Relaxed point defects in ScHf2N3 (P-3m1)

Each is one defect in a periodic cell, named by the atoms that it adds and removes. Nearby atoms may have rearranged, and its site needn't be the most stable one. Unless it was free, the lattice is the bulk crystal's, which may come from another functional.

One Sc vacancy (Hf18N27Sc8), relaxed in r2SCAN:
53
Lattice="9.5765 0 0 -4.7883 8.2935 0 4.7883 2.7645 7.8228" pbc="T T T"
Sc 3.14 0 0
Sc 6.436 0 0
Sc -1.57 2.72 0
Sc 1.57 2.72 0
Sc 4.788 2.765 0.018
Sc -3.218 5.574 0
Sc 3.218 5.574 0
N 4.788 0.921 1.335
N 0 3.685 1.32
N 3.192 3.686 1.335
N 6.384 3.686 1.335
N -1.597 6.451 1.32
N 1.597 6.451 1.32
N 1.668 0.963 1.388
N 7.909 0.963 1.388
N 4.788 6.368 1.388
Hf 9.577 1.792 2.53
Hf 3.236 7.398 2.53
Hf 6.34 7.398 2.53
Hf 3.215 1.856 2.63
Hf 6.362 1.856 2.63
Hf 1.598 4.606 2.593
Hf 4.788 4.581 2.63
Hf 7.978 4.606 2.593
Hf 0 7.375 2.593
N 1.591 2.773 3.911
N 7.985 2.773 3.911
N 0 5.529 3.911
N 3.182 5.529 3.911
N 6.394 5.529 3.911
N -1.591 8.285 3.911
N 1.591 8.285 3.911
N 4.788 8.294 3.868
N 4.788 2.765 3.955
Hf 9.577 3.683 5.23
Hf 1.598 6.452 5.23
Hf 4.788 6.477 5.193
Hf 7.978 6.452 5.23
Hf 3.215 9.202 5.193
Hf 6.362 9.202 5.193
Hf 3.236 3.66 5.293
Hf 6.34 3.66 5.293
Hf 0 9.266 5.293
N 4.788 4.69 6.435
N 1.668 10.095 6.435
N 7.909 10.095 6.435
N 7.98 4.607 6.503
N 11.173 4.607 6.503
N 3.192 7.372 6.487
N 6.384 7.372 6.487
N 9.577 7.373 6.503
N 4.788 10.137 6.487
Sc 4.788 8.294 7.805

One Hf vacancy (Hf17N27Sc9), relaxed in r2SCAN:
53
Lattice="9.5765 0 0 -4.7883 8.2935 0 4.7883 2.7645 7.8228" pbc="T T T"
Sc 4.788 2.753 0.008
Sc -3.182 5.535 0.008
Sc 3.182 5.535 0.008
Sc 9.577 0.043 0.074
Sc 1.559 2.743 0.074
Sc 8.018 2.743 0.074
N 1.697 0.863 1.279
N 4.788 0.922 1.335
N 7.88 0.863 1.279
N 3.196 3.688 1.331
N 6.381 3.688 1.331
N 0 3.802 1.279
N 4.788 6.446 1.331
N -1.596 6.45 1.335
N 1.596 6.45 1.335
Hf 3.11 1.833 2.589
Hf 6.466 1.833 2.589
Hf 1.546 4.542 2.589
Hf 8.03 4.542 2.589
Hf 4.788 4.608 2.623
Hf 0 7.372 2.573
Hf 3.224 7.448 2.589
Hf 6.352 7.448 2.589
N 4.788 2.761 3.914
N 0 5.543 3.905
N 3.189 5.531 3.914
N 6.387 5.531 3.914
N -1.584 8.286 3.905
N 1.584 8.286 3.905
N 1.667 2.805 3.954
N 7.91 2.805 3.954
N 4.788 8.212 3.954
Hf 9.577 3.641 5.151
Hf 1.613 6.441 5.225
Hf 7.964 6.441 5.225
Hf 0 9.234 5.225
Hf 3.231 9.238 5.151
Hf 6.345 9.238 5.151
Hf 3.217 3.7 5.273
Hf 6.36 3.7 5.273
Hf 4.788 6.422 5.273
N 7.984 4.61 6.488
N 11.169 4.61 6.488
N 3.188 7.374 6.488
N 6.389 7.374 6.488
N 9.577 7.372 6.489
N 1.596 10.132 6.488
N 4.788 10.137 6.482
N 7.981 10.132 6.488
N 4.788 4.608 6.551
Sc 7.996 2.755 7.779
Sc 11.157 2.755 7.779
Sc 4.788 8.312 7.779
